Relaxed structures from a DFT study of AlH3(N(CH3)3) adsorbed on Al-terminated Al3Ta(110) precovered with 3.6 N(CH3)2 per nm²

They can include metastable forms and reference structures, such as a clean host or a free molecule. Learned potentials proposed many of the starting structures, and made any amorphous part.

A slab (Al66C10H30N5Ta18), relaxed in rev-vdW-DF2 with the first 48 atoms held:
129
Lattice="10.8783 0 0 -2.7196 12.8247 0 0 0 25" pbc="T T F"
Al 1.36 2.138 6
Al 4.079 2.138 6
Al 6.799 2.138 6
Al 9.518 2.138 6
Al -1.36 6.412 6
Al 1.36 6.412 6
Al 4.079 6.412 6
Al 6.799 6.412 6
Al -1.36 10.687 6
Al 1.36 10.687 6
Al 4.079 10.687 6
Al 6.799 10.687 6
Al 0 0 7.36
Ta 2.72 0 7.36
Al 5.439 0 7.36
Ta 8.159 0 7.36
Ta 0 4.275 7.36
Al 2.72 4.275 7.36
Ta 5.439 4.275 7.36
Al 8.159 4.275 7.36
Al 0 8.55 7.36
Ta 2.72 8.55 7.36
Al 5.439 8.55 7.36
Ta 8.159 8.55 7.36
Al 1.36 2.138 8.72
Al 4.079 2.138 8.72
Al 6.799 2.138 8.72
Al 9.518 2.138 8.72
Al -1.36 6.412 8.72
Al 1.36 6.412 8.72
Al 4.079 6.412 8.72
Al 6.799 6.412 8.72
Al -1.36 10.687 8.72
Al 1.36 10.687 8.72
Al 4.079 10.687 8.72
Al 6.799 10.687 8.72
Ta 0 0 10.079
Al 2.72 0 10.079
Ta 5.439 0 10.079
Al 8.159 0 10.079
Al 0 4.275 10.079
Ta 2.72 4.275 10.079
Al 5.439 4.275 10.079
Ta 8.159 4.275 10.079
Ta 0 8.55 10.079
Al 2.72 8.55 10.079
Ta 5.439 8.55 10.079
Al 8.159 8.55 10.079
Al 1.364 2.146 11.431
Al 6.807 2.143 11.446
Al 9.511 2.141 11.434
Al 4.074 2.15 11.441
Al -1.361 6.418 11.407
Al 1.36 6.419 11.407
Al 4.091 6.417 11.426
Al 6.788 6.418 11.426
Al -1.363 10.695 11.434
Al 1.365 10.697 11.437
Al 4.07 10.697 11.443
Al 6.806 10.693 11.442
Ta 2.718 0.001 12.73
Ta 5.442 4.261 12.729
Ta 2.72 8.522 12.738
Ta 8.159 8.521 12.735
Ta -0.001 4.259 12.773
Ta 5.441 12.794 12.757
Al 2.728 4.288 12.911
Al 8.15 4.279 12.92
Al 5.439 8.571 12.94
Al 0.002 0.011 12.959
Al 5.437 0.034 12.974
Al 0 8.577 13.05
Al -1.353 6.417 14.026
Al 1.35 6.42 14.027
Al 1.37 2.16 14.144
Al 9.505 2.151 14.148
Al 4.096 6.417 14.136
Al 6.786 6.415 14.135
Al -1.344 10.733 14.135
Al 1.349 10.739 14.138
Al 4.065 2.195 14.175
Al 6.816 2.19 14.182
Al 4.048 10.685 14.177
Al 6.827 10.681 14.177
N 8.212 2.347 15.683
N 2.67 2.377 15.672
N 5.441 6.576 15.659
N 2.661 10.784 15.676
N 8.223 10.762 15.671
H 2.668 4.498 15.801
H 8.224 4.467 15.824
H 5.469 0.063 15.95
H 2.543 8.681 15.946
H 5.433 8.694 15.863
H 8.331 8.656 15.927
H 10.858 0.036 15.962
H 5.446 4.485 16.031
H 2.715 0.304 16.09
H 8.162 0.268 16.083
C 2.543 3.619 16.45
C 8.338 3.584 16.469
C 5.436 7.789 16.49
C 2.49 9.602 16.544
C 8.397 9.572 16.529
C 2.688 11.967 16.549
C 8.199 1.22 16.632
C 2.678 1.26 16.631
C 5.447 5.432 16.591
C 8.196 11.935 16.554
H 1.543 3.684 16.921
H 9.333 3.64 16.952
H -1.491 9.596 17.025
H 4.543 7.804 17.139
H 6.325 7.811 17.142
H 1.505 9.633 17.052
H 3.304 3.654 17.248
H 4.559 5.469 17.246
H 6.341 5.471 17.238
H 3.559 11.925 17.227
H 7.323 11.89 17.23
H -1.773 11.971 17.179
H 1.777 12.01 17.172
H 9.105 1.237 17.266
H 1.77 1.285 17.262
H 3.555 1.333 17.302
H 7.321 1.289 17.3
H 7.569 3.619 17.261
H 3.271 9.58 17.325
H 7.625 9.55 17.319

A slab (Al66C10H30N5Ta18), relaxed in rev-vdW-DF2 with the first 48 atoms held:
129
Lattice="10.8783 0 0 -2.7196 12.8247 0 0 0 25" pbc="T T F"
Al 1.36 2.138 6
Al 4.079 2.138 6
Al 6.799 2.138 6
Al 9.518 2.138 6
Al -1.36 6.412 6
Al 1.36 6.412 6
Al 4.079 6.412 6
Al 6.799 6.412 6
Al -1.36 10.687 6
Al 1.36 10.687 6
Al 4.079 10.687 6
Al 6.799 10.687 6
Al 0 0 7.36
Ta 2.72 0 7.36
Al 5.439 0 7.36
Ta 8.159 0 7.36
Ta 0 4.275 7.36
Al 2.72 4.275 7.36
Ta 5.439 4.275 7.36
Al 8.159 4.275 7.36
Al 0 8.55 7.36
Ta 2.72 8.55 7.36
Al 5.439 8.55 7.36
Ta 8.159 8.55 7.36
Al 1.36 2.138 8.72
Al 4.079 2.138 8.72
Al 6.799 2.138 8.72
Al 9.518 2.138 8.72
Al -1.36 6.412 8.72
Al 1.36 6.412 8.72
Al 4.079 6.412 8.72
Al 6.799 6.412 8.72
Al -1.36 10.687 8.72
Al 1.36 10.687 8.72
Al 4.079 10.687 8.72
Al 6.799 10.687 8.72
Ta 0 0 10.079
Al 2.72 0 10.079
Ta 5.439 0 10.079
Al 8.159 0 10.079
Al 0 4.275 10.079
Ta 2.72 4.275 10.079
Al 5.439 4.275 10.079
Ta 8.159 4.275 10.079
Ta 0 8.55 10.079
Al 2.72 8.55 10.079
Ta 5.439 8.55 10.079
Al 8.159 8.55 10.079
Al 1.361 2.138 11.412
Al 4.085 2.142 11.412
Al 6.814 2.141 11.429
Al 9.518 2.14 11.426
Al -1.353 6.426 11.448
Al 1.35 6.428 11.438
Al 4.083 6.417 11.44
Al 6.792 6.42 11.446
Al 1.362 10.695 11.417
Al 4.069 10.695 11.431
Al 6.804 10.689 11.386
Al -1.365 10.692 11.469
Ta 5.451 4.241 12.749
Ta 0.007 4.257 12.735
Ta 2.709 8.556 12.727
Ta 5.451 12.799 12.722
Ta 8.148 8.545 12.786
Ta 0.013 12.797 12.771
Al 5.462 0.017 12.901
Al 5.415 8.546 12.925
Al 8.168 4.291 12.958
Al -0.004 8.611 12.958
Al -2.716 12.808 12.995
Al 2.725 4.302 13.064
Al 1.379 2.133 14.033
Al 4.08 2.135 14.033
Al 6.765 10.675 13.987
Al 9.542 2.151 14.125
Al 1.375 6.476 14.144
Al 1.387 10.747 14.131
Al 6.846 2.112 14.158
Al -1.342 6.425 14.182
Al 6.778 6.424 14.18
Al 4.073 6.466 14.158
Al 4.059 10.708 14.155
Al -1.397 10.724 14.313
N 8.225 2.225 15.661
N 0.042 6.525 15.662
N 5.41 6.541 15.677
N 2.699 10.925 15.663
H 5.494 0.221 15.793
H 8.336 0.119 15.937
H 8.141 4.33 15.935
H 0.176 4.419 15.926
H 5.498 8.652 15.91
H 5.308 4.441 15.976
H -0.094 8.631 15.963
H 2.676 8.848 16.078
N -1.651 10.926 16.147
H -0.544 12.712 16.252
H 8.076 9.189 16.411
C 2.662 12.17 16.449
C 8.394 1.041 16.533
C 8.195 3.408 16.535
C 0.207 5.338 16.528
C -0.033 7.7 16.545
C 5.472 7.742 16.527
C 5.287 5.368 16.567
C 2.666 9.804 16.621
C -1.177 12.074 16.887
H 9.379 1.072 17.038
C 8.403 10.075 16.976
H 1.704 12.264 16.989
H 1.178 5.38 17.058
H 4.334 5.407 17.129
H 7.319 3.369 17.205
H 9.101 3.448 17.163
H -0.929 7.635 17.187
H 0.852 7.747 17.203
H 6.379 7.722 17.158
H 4.594 7.789 17.195
H 1.756 9.858 17.245
H 3.478 12.177 17.191
H 7.613 1.024 17.313
H -0.592 5.306 17.289
H 6.113 5.351 17.3
H 3.541 9.849 17.295
H 7.494 10.604 17.343
H -2.017 12.701 17.26
H -0.59 11.77 17.783
H -1.928 9.73 17.879

A slab (Al66C10H30N5Ta18), relaxed in rev-vdW-DF2 with the first 48 atoms held:
129
Lattice="10.8783 0 0 -2.7196 12.8247 0 0 0 25" pbc="T T F"
Al 1.36 2.138 6
Al 4.079 2.138 6
Al 6.799 2.138 6
Al 9.518 2.138 6
Al -1.36 6.412 6
Al 1.36 6.412 6
Al 4.079 6.412 6
Al 6.799 6.412 6
Al -1.36 10.687 6
Al 1.36 10.687 6
Al 4.079 10.687 6
Al 6.799 10.687 6
Al 0 0 7.36
Ta 2.72 0 7.36
Al 5.439 0 7.36
Ta 8.159 0 7.36
Ta 0 4.275 7.36
Al 2.72 4.275 7.36
Ta 5.439 4.275 7.36
Al 8.159 4.275 7.36
Al 0 8.55 7.36
Ta 2.72 8.55 7.36
Al 5.439 8.55 7.36
Ta 8.159 8.55 7.36
Al 1.36 2.138 8.72
Al 4.079 2.138 8.72
Al 6.799 2.138 8.72
Al 9.518 2.138 8.72
Al -1.36 6.412 8.72
Al 1.36 6.412 8.72
Al 4.079 6.412 8.72
Al 6.799 6.412 8.72
Al -1.36 10.687 8.72
Al 1.36 10.687 8.72
Al 4.079 10.687 8.72
Al 6.799 10.687 8.72
Ta 0 0 10.079
Al 2.72 0 10.079
Ta 5.439 0 10.079
Al 8.159 0 10.079
Al 0 4.275 10.079
Ta 2.72 4.275 10.079
Al 5.439 4.275 10.079
Ta 8.159 4.275 10.079
Ta 0 8.55 10.079
Al 2.72 8.55 10.079
Ta 5.439 8.55 10.079
Al 8.159 8.55 10.079
Al 1.363 2.141 11.437
Al 4.077 2.148 11.446
Al 6.811 2.146 11.446
Al 9.521 2.142 11.434
Al -1.361 6.421 11.413
Al 1.357 6.422 11.407
Al 4.091 6.412 11.43
Al 6.79 6.415 11.43
Al 1.364 10.695 11.421
Al 4.064 10.694 11.431
Al 6.798 10.689 11.389
Al -1.362 10.691 11.476
Ta 5.449 4.255 12.741
Ta 2.718 8.524 12.733
Ta 0.01 12.807 12.728
Ta 5.445 12.793 12.744
Ta 0.002 4.277 12.769
Ta 8.146 8.537 12.763
Al 2.732 4.292 12.918
Al 8.158 4.283 12.928
Al 5.421 8.546 12.902
Al 5.442 0.039 12.956
Al -0.002 8.614 13.04
Al -2.695 12.793 13.077
Al -1.348 6.435 14.041
Al 1.356 6.429 14.028
Al 6.778 10.665 13.99
Al 1.361 2.158 14.14
Al 9.534 2.158 14.136
Al 6.797 6.427 14.14
Al 1.365 10.746 14.121
Al 4.068 2.171 14.18
Al 6.835 2.167 14.196
Al 4.107 6.432 14.158
Al 4.047 10.679 14.151
Al -1.359 10.685 14.304
N 2.666 2.333 15.657
N 8.252 2.292 15.674
N 5.481 6.622 15.662
N 2.686 10.806 15.654
H 2.722 4.453 15.815
H 5.456 8.745 15.799
H 5.465 0.091 15.911
H 8.215 4.407 15.865
H 2.623 0.24 16.049
H 8.294 0.196 16.008
H 2.603 8.701 15.952
H 5.47 4.54 16.075
N -1.396 10.584 16.174
H -0.459 8.696 16.269
C 5.57 7.865 16.448
H -2.509 12.357 16.401
C 8.347 3.513 16.492
C 2.584 3.569 16.454
C 2.575 9.628 16.543
C 2.699 11.998 16.517
C 8.353 1.131 16.583
C 2.595 1.194 16.595
C 5.493 5.497 16.618
C -1.15 9.328 16.85
H 1.597 3.653 16.945
C -2.317 11.407 16.925
H 9.338 3.582 16.98
H 6.55 7.938 16.953
H 8.797 8.735 17.006
H 9.314 1.15 17.13
H 1.628 9.664 17.108
H 7.57 10.911 17.075
H 1.787 12.029 17.138
H 1.66 1.24 17.182
H 3.362 3.573 17.237
H 6.402 5.535 17.244
H 4.781 7.888 17.22
H 3.573 11.974 17.192
H 3.44 1.231 17.307
H 7.538 1.153 17.329
H 7.573 3.512 17.279
H 4.619 5.555 17.29
H 3.406 9.621 17.27
H -0.703 9.49 17.854
H -1.928 11.645 17.938

A slab (Al66C10H30N5Ta18), relaxed in rev-vdW-DF2 with the first 48 atoms held:
129
Lattice="10.8783 0 0 -2.7196 12.8247 0 0 0 25" pbc="T T F"
Al 1.36 2.138 6
Al 4.079 2.138 6
Al 6.799 2.138 6
Al 9.518 2.138 6
Al -1.36 6.412 6
Al 1.36 6.412 6
Al 4.079 6.412 6
Al 6.799 6.412 6
Al -1.36 10.687 6
Al 1.36 10.687 6
Al 4.079 10.687 6
Al 6.799 10.687 6
Al 0 0 7.36
Ta 2.72 0 7.36
Al 5.439 0 7.36
Ta 8.159 0 7.36
Ta 0 4.275 7.36
Al 2.72 4.275 7.36
Ta 5.439 4.275 7.36
Al 8.159 4.275 7.36
Al 0 8.55 7.36
Ta 2.72 8.55 7.36
Al 5.439 8.55 7.36
Ta 8.159 8.55 7.36
Al 1.36 2.138 8.72
Al 4.079 2.138 8.72
Al 6.799 2.138 8.72
Al 9.518 2.138 8.72
Al -1.36 6.412 8.72
Al 1.36 6.412 8.72
Al 4.079 6.412 8.72
Al 6.799 6.412 8.72
Al -1.36 10.687 8.72
Al 1.36 10.687 8.72
Al 4.079 10.687 8.72
Al 6.799 10.687 8.72
Ta 0 0 10.079
Al 2.72 0 10.079
Ta 5.439 0 10.079
Al 8.159 0 10.079
Al 0 4.275 10.079
Ta 2.72 4.275 10.079
Al 5.439 4.275 10.079
Ta 8.159 4.275 10.079
Ta 0 8.55 10.079
Al 2.72 8.55 10.079
Ta 5.439 8.55 10.079
Al 8.159 8.55 10.079
Al 1.364 2.142 11.433
Al 4.075 2.145 11.445
Al 6.8 2.149 11.443
Al 9.506 2.151 11.435
Al 1.356 6.415 11.395
Al 4.086 6.41 11.368
Al 9.515 6.419 11.386
Al -1.359 10.695 11.442
Al 1.369 10.697 11.442
Al 4.08 10.692 11.443
Al 6.809 10.688 11.44
Al 6.79 6.417 11.489
Ta 2.727 8.513 12.731
Ta 8.178 8.515 12.739
Ta 0.007 12.821 12.741
Ta 5.441 12.811 12.736
Ta -0.006 4.261 12.776
Ta 5.425 4.277 12.767
Al 0.005 0.031 12.944
Al 2.709 4.26 12.882
Al 8.141 4.31 12.923
Al 5.442 0.027 12.98
Al 0.012 8.586 13.037
Al 5.465 8.541 13.058
Al 4.066 6.383 13.946
Al -1.345 6.431 13.984
Al 1.351 6.403 14.011
Al -1.346 10.731 14.145
Al 6.802 10.727 14.148
Al 9.505 2.145 14.155
Al 1.382 2.172 14.171
Al 4.072 2.194 14.177
Al 6.806 2.192 14.176
Al 1.368 10.71 14.163
Al 4.075 10.704 14.162
Al 6.786 6.405 14.39
N 8.17 10.828 15.628
N 8.184 2.303 15.662
N 2.717 2.394 15.68
N 2.719 10.723 15.672
H 8.319 4.41 15.794
H 2.692 4.517 15.752
H 8.111 8.73 15.822
H 0.032 0.103 15.946
H 2.748 8.605 15.852
H 2.698 12.816 16.01
H 8.104 0.223 16.059
H 2.753 0.326 16.123
N 6.71 6.435 16.258
C 2.694 3.658 16.437
H 4.647 5.98 16.359
C 8.246 3.539 16.453
C 2.733 9.494 16.497
C 8.153 9.616 16.465
C 8.191 11.991 16.525
C 8.126 1.175 16.608
H 8.761 6.799 16.628
C 2.697 11.877 16.583
C 2.748 1.289 16.654
C 5.508 6.184 17.021
H 9.127 3.526 17.121
H 1.787 3.718 17.067
H 3.582 3.734 17.09
H 7.337 3.651 17.072
H 1.835 9.45 17.142
H 3.628 9.475 17.148
H -1.82 9.561 17.099
H 7.265 9.613 17.126
H 7.222 1.252 17.24
C 7.818 6.612 17.17
H 1.795 11.851 17.22
H 3.58 11.865 17.247
H -1.785 11.968 17.161
H 7.31 11.981 17.188
H 9.005 1.191 17.277
H 1.866 1.333 17.319
H 3.651 1.358 17.288
H 5.612 5.304 17.696
H 5.234 7.05 17.663
H 7.977 5.716 17.806
H 7.652 7.457 17.871

A slab (Al67C13H42N6Ta18), relaxed in rev-vdW-DF2 with the first 48 atoms held:
146
Lattice="10.8783 0 0 -2.7196 12.8247 0 0 0 27.5" pbc="T T F"
Al 1.36 2.138 6
Al 4.079 2.138 6
Al 6.799 2.138 6
Al 9.518 2.138 6
Al -1.36 6.412 6
Al 1.36 6.412 6
Al 4.079 6.412 6
Al 6.799 6.412 6
Al -1.36 10.687 6
Al 1.36 10.687 6
Al 4.079 10.687 6
Al 6.799 10.687 6
Al 0 0 7.36
Ta 2.72 0 7.36
Al 5.439 0 7.36
Ta 8.159 0 7.36
Ta 0 4.275 7.36
Al 2.72 4.275 7.36
Ta 5.439 4.275 7.36
Al 8.159 4.275 7.36
Al 0 8.55 7.36
Ta 2.72 8.55 7.36
Al 5.439 8.55 7.36
Ta 8.159 8.55 7.36
Al 1.36 2.138 8.72
Al 4.079 2.138 8.72
Al 6.799 2.138 8.72
Al 9.518 2.138 8.72
Al -1.36 6.412 8.72
Al 1.36 6.412 8.72
Al 4.079 6.412 8.72
Al 6.799 6.412 8.72
Al -1.36 10.687 8.72
Al 1.36 10.687 8.72
Al 4.079 10.687 8.72
Al 6.799 10.687 8.72
Ta 0 0 10.079
Al 2.72 0 10.079
Ta 5.439 0 10.079
Al 8.159 0 10.079
Al 0 4.275 10.079
Ta 2.72 4.275 10.079
Al 5.439 4.275 10.079
Ta 8.159 4.275 10.079
Ta 0 8.55 10.079
Al 2.72 8.55 10.079
Ta 5.439 8.55 10.079
Al 8.159 8.55 10.079
Al 4.074 2.136 11.446
Al 6.804 2.139 11.431
Al 1.349 6.41 11.418
Al 4.087 6.418 11.401
Al 6.803 6.415 11.367
Al -1.371 10.694 11.427
Al 4.079 10.689 11.418
Al 6.806 10.7 11.404
Al 1.369 2.154 11.46
Al 9.518 2.152 11.462
Al -1.35 6.402 11.481
Al 1.347 10.685 11.451
Ta 2.715 8.538 12.68
Ta 8.148 8.522 12.723
Ta 5.436 12.793 12.729
Ta 0.014 4.276 12.801
Ta 5.444 4.291 12.77
Ta -0.014 12.79 12.758
Al -0.008 0.062 12.95
Al 8.173 4.279 12.928
Al 5.45 8.565 12.9
Al 2.728 4.346 12.97
Al -0.029 8.528 12.978
Al 2.707 12.742 13.156
Al 6.812 6.43 13.948
Al 6.756 2.143 14.118
Al 4.077 2.168 14.15
Al 1.365 6.495 14.123
Al 4.145 6.492 14.095
Al 4.12 10.569 14.108
Al -1.404 10.7 14.131
Al 6.804 10.733 14.069
Al 1.367 2.186 14.198
Al 9.463 2.151 14.229
Al 1.338 10.595 14.205
Al 9.508 6.357 14.383
Al 2.842 8.486 15.457
N 8.094 10.856 15.617
N 8.005 2.196 15.672
N 2.762 2.325 15.672
H 4.062 7.205 15.728
H 4.154 9.748 15.722
H 2.724 4.442 15.847
H 1.695 7.082 15.78
H 8.033 8.766 15.846
H -0.003 0.136 15.905
H 7.954 0.089 15.931
H 2.79 0.238 16.01
H 8.082 4.295 15.952
H -0.114 8.619 16.111
N 1.594 9.904 16.133
N 9.436 6.214 16.253
H 0.377 5.157 16.373
C 7.83 1.005 16.527
C 7.864 3.386 16.525
C 2.814 3.551 16.483
C 7.883 9.664 16.458
C 8.09 12.033 16.494
C 2.853 1.172 16.586
H 7.481 6.957 16.572
H 2.966 11.483 16.558
C 0.364 9.377 16.749
H 6.837 3.456 16.933
H 6.855 9.649 16.866
H -0.35 10.202 16.919
H 6.818 1 16.978
H 3.775 3.613 17.028
C -0.382 5.606 17.029
C 2.154 10.924 17.043
H 3.814 1.19 17.136
C 8.356 6.594 17.137
H 7.167 12.062 17.098
H 1.992 3.562 17.222
H -1.932 11.998 17.192
H 2.035 1.2 17.331
H 8.585 9.647 17.308
H 1.369 11.644 17.328
H 8.567 1.013 17.35
H 8.567 3.332 17.374
H 4.104 6.001 17.473
H 5.397 7.984 17.617
H -0.77 4.804 17.692
H 8.01 5.733 17.748
H 0.129 6.345 17.687
H 0.582 8.909 17.726
H 8.654 7.385 17.859
H 2.55 10.463 17.963
H 2.482 5.924 18.213
C 3.503 6.312 18.338
N 3.468 7.77 18.412
C 4.826 8.299 18.502
H 4.801 9.399 18.523
H 3.945 5.867 19.258
H 5.354 7.937 19.412
H 1.649 7.799 19.472
C 2.677 8.178 19.57
H 2.644 9.273 19.648
H 3.104 7.779 20.518

A slab (Al67C13H42N6Ta18), relaxed in rev-vdW-DF2 with the first 48 atoms held:
146
Lattice="10.8783 0 0 -2.7196 12.8247 0 0 0 27.5" pbc="T T F"
Al 1.36 2.138 6
Al 4.079 2.138 6
Al 6.799 2.138 6
Al 9.518 2.138 6
Al -1.36 6.412 6
Al 1.36 6.412 6
Al 4.079 6.412 6
Al 6.799 6.412 6
Al -1.36 10.687 6
Al 1.36 10.687 6
Al 4.079 10.687 6
Al 6.799 10.687 6
Al 0 0 7.36
Ta 2.72 0 7.36
Al 5.439 0 7.36
Ta 8.159 0 7.36
Ta 0 4.275 7.36
Al 2.72 4.275 7.36
Ta 5.439 4.275 7.36
Al 8.159 4.275 7.36
Al 0 8.55 7.36
Ta 2.72 8.55 7.36
Al 5.439 8.55 7.36
Ta 8.159 8.55 7.36
Al 1.36 2.138 8.72
Al 4.079 2.138 8.72
Al 6.799 2.138 8.72
Al 9.518 2.138 8.72
Al -1.36 6.412 8.72
Al 1.36 6.412 8.72
Al 4.079 6.412 8.72
Al 6.799 6.412 8.72
Al -1.36 10.687 8.72
Al 1.36 10.687 8.72
Al 4.079 10.687 8.72
Al 6.799 10.687 8.72
Ta 0 0 10.079
Al 2.72 0 10.079
Ta 5.439 0 10.079
Al 8.159 0 10.079
Al 0 4.275 10.079
Ta 2.72 4.275 10.079
Al 5.439 4.275 10.079
Ta 8.159 4.275 10.079
Ta 0 8.55 10.079
Al 2.72 8.55 10.079
Ta 5.439 8.55 10.079
Al 8.159 8.55 10.079
Al 1.369 2.138 11.422
Al 4.075 2.149 11.403
Al 6.801 2.143 11.42
Al 9.528 2.137 11.448
Al 1.348 6.422 11.44
Al 4.091 6.425 11.446
Al 1.357 10.684 11.368
Al 4.071 10.69 11.406
Al 6.808 10.689 11.415
Al 6.799 6.421 11.454
Al 9.514 6.411 11.464
Al -1.369 10.685 11.478
Ta 0.013 4.228 12.749
Ta 5.444 4.253 12.737
Ta 0.014 12.795 12.72
Ta 5.441 12.815 12.678
Ta 2.716 8.542 12.795
Ta 8.146 8.576 12.78
Al 5.43 0.012 12.905
Al 2.729 4.308 12.931
Al -0.018 8.562 12.922
Al 5.435 8.617 12.977
Al -2.689 12.805 12.972
Al 8.17 4.223 13.176
Al 1.355 10.706 13.951
Al 6.757 2.026 14.109
Al 1.407 2.145 14.128
Al 4.081 2.173 14.067
Al 4.012 10.768 14.102
Al 6.788 10.773 14.118
Al 9.534 2.049 14.197
Al 1.365 6.393 14.152
Al 4.128 6.412 14.187
Al -1.356 6.474 14.19
Al 6.831 6.475 14.164
Al -1.343 10.633 14.384
Al 5.318 12.766 15.457
N 2.792 2.288 15.612
H 6.725 1.197 15.722
N 0.052 6.501 15.658
N 5.497 6.571 15.681
H 4.104 11.481 15.73
H 2.811 0.196 15.83
H 6.47 11.371 15.772
H -0.102 4.408 15.944
H 2.762 4.39 15.916
H 0.247 8.596 15.898
H 5.368 8.683 15.868
H 5.651 4.482 16.012
H 0.115 0.089 16.113
N 9.281 1.368 16.128
N -1.276 10.524 16.258
C 2.988 1.087 16.444
H 7.758 9.518 16.407
H 7.924 2.967 16.538
C 2.832 3.457 16.497
C -0.089 5.331 16.542
C 0.219 7.688 16.509
C 5.438 7.789 16.504
C 5.67 5.419 16.588
H 0.702 11.213 16.558
C 10.515 0.852 16.746
H 4.019 1.049 16.841
H 0.35 1.68 16.906
C 8.708 2.383 17.039
C 8.525 9.971 17.05
H 3.771 3.469 17.075
H -1.032 5.4 17.119
H 6.639 5.49 17.121
H 1.16 7.615 17.088
H 6.341 7.877 17.136
C -0.177 10.874 17.131
H 1.995 3.424 17.218
H -0.619 7.771 17.222
H 4.552 7.765 17.165
H 2.295 1.082 17.302
H 0.746 5.288 17.263
H 4.867 5.399 17.347
H 9.496 3.081 17.367
H 4.056 10.261 17.462
H 2.765 12.245 17.619
H 10.302 0.394 17.729
H 8.889 9.185 17.746
H 0.151 10.004 17.74
H 8.027 10.744 17.678
H 8.27 1.913 17.935
H -0.447 11.672 17.856
H 5.685 10.185 18.187
C 4.665 10.573 18.321
N 4.701 12.031 18.396
H 6.087 0.835 18.522
C 3.343 12.56 18.499
H 4.232 10.129 19.245
H 6.529 12.056 19.438
H 2.825 12.197 19.415
C 5.504 12.438 19.546
H 8.261 0.708 19.622
H 5.085 12.041 20.498

A slab (Al67C13H42N6Ta18), relaxed in rev-vdW-DF2 with the first 48 atoms held:
146
Lattice="10.8783 0 0 -2.7196 12.8247 0 0 0 27.5" pbc="T T F"
Al 1.36 2.138 6
Al 4.079 2.138 6
Al 6.799 2.138 6
Al 9.518 2.138 6
Al -1.36 6.412 6
Al 1.36 6.412 6
Al 4.079 6.412 6
Al 6.799 6.412 6
Al -1.36 10.687 6
Al 1.36 10.687 6
Al 4.079 10.687 6
Al 6.799 10.687 6
Al 0 0 7.36
Ta 2.72 0 7.36
Al 5.439 0 7.36
Ta 8.159 0 7.36
Ta 0 4.275 7.36
Al 2.72 4.275 7.36
Ta 5.439 4.275 7.36
Al 8.159 4.275 7.36
Al 0 8.55 7.36
Ta 2.72 8.55 7.36
Al 5.439 8.55 7.36
Ta 8.159 8.55 7.36
Al 1.36 2.138 8.72
Al 4.079 2.138 8.72
Al 6.799 2.138 8.72
Al 9.518 2.138 8.72
Al -1.36 6.412 8.72
Al 1.36 6.412 8.72
Al 4.079 6.412 8.72
Al 6.799 6.412 8.72
Al -1.36 10.687 8.72
Al 1.36 10.687 8.72
Al 4.079 10.687 8.72
Al 6.799 10.687 8.72
Ta 0 0 10.079
Al 2.72 0 10.079
Ta 5.439 0 10.079
Al 8.159 0 10.079
Al 0 4.275 10.079
Ta 2.72 4.275 10.079
Al 5.439 4.275 10.079
Ta 8.159 4.275 10.079
Ta 0 8.55 10.079
Al 2.72 8.55 10.079
Ta 5.439 8.55 10.079
Al 8.159 8.55 10.079
Al 1.373 2.149 11.437
Al 9.509 2.154 11.434
Al 1.353 6.409 11.412
Al 4.085 6.409 11.38
Al 6.803 6.406 11.368
Al -1.371 10.692 11.409
Al 1.347 10.689 11.405
Al 4.08 10.696 11.422
Al 6.804 10.7 11.423
Al 4.084 2.136 11.494
Al 6.798 2.142 11.495
Al -1.356 6.399 11.484
Ta 8.139 8.513 12.711
Ta 2.733 8.553 12.738
Ta 5.442 12.817 12.722
Ta 0.009 4.291 12.779
Ta 5.435 4.262 12.785
Ta -0.003 12.81 12.755
Al -0.002 0.029 12.949
Al 2.723 4.282 12.941
Al 8.165 4.271 12.975
Al -0.037 8.513 12.96
Al 5.456 8.608 12.977
Al 2.727 12.802 12.97
Al 6.766 6.428 13.941
Al 4.11 6.404 13.965
Al 9.559 2.118 14.12
Al 1.34 2.169 14.134
Al 1.332 6.469 14.1
Al -1.392 10.697 14.078
Al 1.273 10.682 14.082
Al 4.117 10.704 14.132
Al 6.81 10.729 14.122
Al 6.856 2.071 14.402
Al 4.021 2.155 14.397
Al 9.469 6.416 14.4
Al 2.473 8.687 15.401
N 8.195 10.74 15.61
N 8.43 2.208 15.736
N 2.465 2.475 15.747
H 1.396 7.31 15.739
H 8.132 8.645 15.734
H 3.671 10.459 15.731
N 5.419 1.755 15.768
H 2.476 4.594 15.763
H 1.339 9.941 15.822
H 8.591 4.31 15.954
H -2.613 12.81 15.996
H 8.426 0.113 16.086
H 1.75 12.684 16.133
H 3.508 12.628 16.175
H 2.422 0.43 16.255
H 5.531 3.819 16.261
N 9.249 6.421 16.28
H 7.181 6.861 16.334
C 5.363 0.426 16.436
C 2.235 3.755 16.43
H 5.344 8.079 16.387
C 8.248 9.505 16.4
C 8.745 3.396 16.533
C 8.297 11.859 16.543
C 8.518 1.056 16.645
C 2.308 1.407 16.743
H 1.175 3.848 16.732
H 0.332 5.808 16.722
C 5.465 2.843 16.773
H 9.809 3.373 16.84
H 3.777 6.256 16.884
H -1.658 9.405 16.922
C 8.011 6.574 17.005
H 5.013 9.7 17.057
H -1.634 11.8 17.109
H 9.486 1.074 17.174
H 1.307 1.459 17.213
C -0.577 6.149 17.231
C 4.877 8.626 17.22
H 7.448 9.505 17.163
H 2.855 3.842 17.34
N 3.424 8.312 17.253
H 7.47 11.831 17.273
H 7.73 1.101 17.417
H 6.335 2.734 17.435
H 4.567 2.84 17.409
H 5.339 0.543 17.533
H 8.14 3.439 17.455
H 7.697 5.634 17.509
H 3.053 1.493 17.554
C 3.281 6.884 17.639
H 2.22 6.617 17.69
H -0.31 7.057 17.825
H 8.083 7.346 17.802
H -0.871 5.37 17.966
H 2.869 10.214 17.99
H 5.345 8.319 18.172
H 1.694 8.905 18.323
C 2.762 9.16 18.276
H 3.761 6.717 18.619
H 3.227 8.988 19.262
